Relaxed crystal structures

CrCo5 (Amm2), relaxed in r2SCAN:
{"group": "Amm2", "cell": {"a": 3.999, "b": 2.505, "c": 13.004}, "sites": [["Cr", "2a", 0, 0, 0], ["Co", "2a", 0, 0, 0.3311], ["Co", "2a", 0, 0, 0.6688], ["Co", "2b", 0.5, 0, 0.112], ["Co", "2b", 0.5, 0, 0.4409], ["Co", "2b", 0.5, 0, 0.7777]]}

UCo5 (R-3m), relaxed in r2SCAN:
{"group": "R-3m", "cell": {"a": 4.747, "c": 36.324}, "sites": [["U", "3a", 0, 0, 0], ["U", "6c", 0, 0, 0.1006], ["Co", "6c", 0, 0, 0.2207], ["Co", "6c", 0, 0, 0.3337], ["Co", "6c", 0, 0, 0.4656], ["Co", "9d", 0.5, 0, 0.5], ["Co", "18h", 0.1647, 0.8353, 0.3902]]}

UCo5 (R-3m), no spin, relaxed in r2SCAN:
{"group": "R-3m", "cell": {"a": 4.673, "c": 34.769}, "sites": [["U", "3a", 0, 0, 0], ["U", "6c", 0, 0, 0.0997], ["Co", "6c", 0, 0, 0.2219], ["Co", "6c", 0, 0, 0.3325], ["Co", "6c", 0, 0, 0.466], ["Co", "9d", 0.5, 0, 0.5], ["Co", "18h", 0.1643, 0.8357, 0.3899]]}

FeCo5 (Cmmm), relaxed in r2SCAN:
{"group": "Cmmm", "cell": {"a": 3.508, "b": 10.685, "c": 3.518}, "sites": [["Fe", "2a", 0, 0, 0], ["Co", "2c", 0.5, 0, 0.5], ["Co", "4i", 0, 0.3293, 0], ["Co", "4j", 0, 0.1695, 0.5]]}

MnCo5 (Cmmm), relaxed in r2SCAN:
{"group": "Cmmm", "cell": {"a": 3.59, "b": 10.525, "c": 3.594}, "sites": [["Mn", "2a", 0, 0, 0], ["Co", "2c", 0.5, 0, 0.5], ["Co", "4i", 0, 0.3265, 0], ["Co", "4j", 0, 0.1716, 0.5]]}
